Relaxed structures: Pnma Ni2Si(001) on I4/mmm Ca4Bi2O(001)

5 cells of Ni2Si(001) on 4 of Ca4Bi2O(001), with [100] along [010]; the film is strained by +2.1% and −3.9% in the plane and +0.9% along its normal. The learned potential PET-MAD placed the film on the substrate, for up to three pairs of terminations. DFT then relaxed up to 6 Å on each side of the interface, with the rest of the substrate held and the rest of the film rigid, and the same atoms of each slab alone.

The strained slab of Pnma Ni2Si(001) alone (80 Ni and 40 Si atoms), relaxed in r2SCAN+rVV10:
120
Lattice="4.7218 0 0 0 18.8873 0 0 0 26.88" pbc="T T F"
Si 1.269 2.828 6.886
Si 1.269 6.605 6.886
Si 1.269 10.383 6.886
Si 1.269 14.159 6.886
Si 1.269 17.937 6.886
Ni 3.643 2.827 7.238
Ni 3.643 6.605 7.238
Ni 3.643 10.382 7.238
Ni 3.643 14.16 7.238
Ni 3.643 17.937 7.238
Ni 0.503 0.939 7.973
Ni 0.502 4.716 7.974
Ni 0.503 8.494 7.973
Ni 0.501 12.271 7.975
Ni 0.503 16.048 7.973
Si 2.963 0.939 8.319
Si 2.962 4.716 8.319
Si 2.963 8.493 8.32
Si 2.96 12.271 8.317
Si 2.963 16.049 8.32
Ni 1.878 2.827 9.094
Ni 1.878 6.605 9.094
Ni 1.878 10.382 9.095
Ni 1.878 14.16 9.094
Ni 1.879 17.937 9.094
Ni 4.252 2.827 9.652
Ni 4.252 6.604 9.652
Ni 4.252 10.381 9.652
Ni 4.252 14.159 9.652
Ni 4.252 17.937 9.652
Si 0.711 0.938 10.291
Si 0.711 4.715 10.291
Si 0.711 8.493 10.291
Si 0.711 12.27 10.291
Si 0.711 16.048 10.291
Ni 2.959 0.938 10.686
Ni 2.959 4.716 10.685
Ni 2.959 8.493 10.686
Ni 2.959 12.271 10.685
Ni 2.959 16.048 10.686
Ni 1.314 2.827 11.523
Ni 1.314 6.604 11.523
Ni 1.314 10.382 11.523
Ni 1.314 14.159 11.523
Ni 1.314 17.936 11.523
Si 3.551 2.827 11.925
Si 3.551 6.605 11.925
Si 3.551 10.383 11.925
Si 3.551 14.16 11.925
Si 3.551 17.937 11.925
Ni 0.008 0.939 12.574
Ni 0.008 4.717 12.574
Ni 0.008 8.494 12.574
Ni 0.008 12.272 12.574
Ni 0.008 16.049 12.574
Ni 2.369 0.938 13.175
Ni 2.369 4.715 13.175
Ni 2.369 8.493 13.175
Ni 2.369 12.27 13.175
Ni 2.369 16.048 13.175
Si 1.211 2.822 13.823
Si 1.211 6.599 13.823
Si 1.211 10.377 13.823
Si 1.211 14.154 13.823
Si 1.211 17.932 13.823
Ni 3.683 2.838 14.239
Ni 3.683 6.615 14.239
Ni 3.683 10.393 14.239
Ni 3.683 14.17 14.239
Ni 3.683 17.948 14.239
Ni 0.565 0.939 15.027
Ni 0.565 4.717 15.027
Ni 0.565 8.494 15.027
Ni 0.565 12.271 15.027
Ni 0.565 16.049 15.027
Si 3.029 0.947 15.423
Si 3.029 4.724 15.423
Si 3.029 8.502 15.423
Si 3.029 12.279 15.423
Si 3.029 16.057 15.423
Ni 1.856 2.832 16.108
Ni 1.856 6.61 16.108
Ni 1.856 10.387 16.108
Ni 1.856 14.165 16.108
Ni 1.856 17.942 16.108
Ni 4.218 2.835 16.694
Ni 4.218 6.613 16.694
Ni 4.218 10.39 16.694
Ni 4.218 14.168 16.694
Ni 4.218 17.945 16.694
Si 0.663 0.947 17.332
Si 0.663 4.724 17.332
Si 0.663 8.502 17.332
Si 0.663 12.279 17.332
Si 0.663 16.056 17.332
Ni 2.896 0.946 17.668
Ni 2.896 4.724 17.668
Ni 2.896 8.501 17.668
Ni 2.896 12.279 17.668
Ni 2.896 16.056 17.668
Ni 1.265 2.836 18.584
Ni 1.265 6.613 18.584
Ni 1.265 10.391 18.584
Ni 1.265 14.168 18.584
Ni 1.265 17.945 18.584
Si 3.48 2.836 19.15
Si 3.48 6.614 19.15
Si 3.48 10.391 19.15
Si 3.48 14.169 19.15
Si 3.48 17.946 19.15
Ni 4.682 0.947 19.484
Ni 4.682 4.724 19.484
Ni 4.682 8.502 19.484
Ni 4.682 12.279 19.484
Ni 4.682 16.056 19.484
Ni 2.284 0.948 19.925
Ni 2.284 4.725 19.925
Ni 2.284 8.503 19.925
Ni 2.284 12.28 19.925
Ni 2.284 16.058 19.925
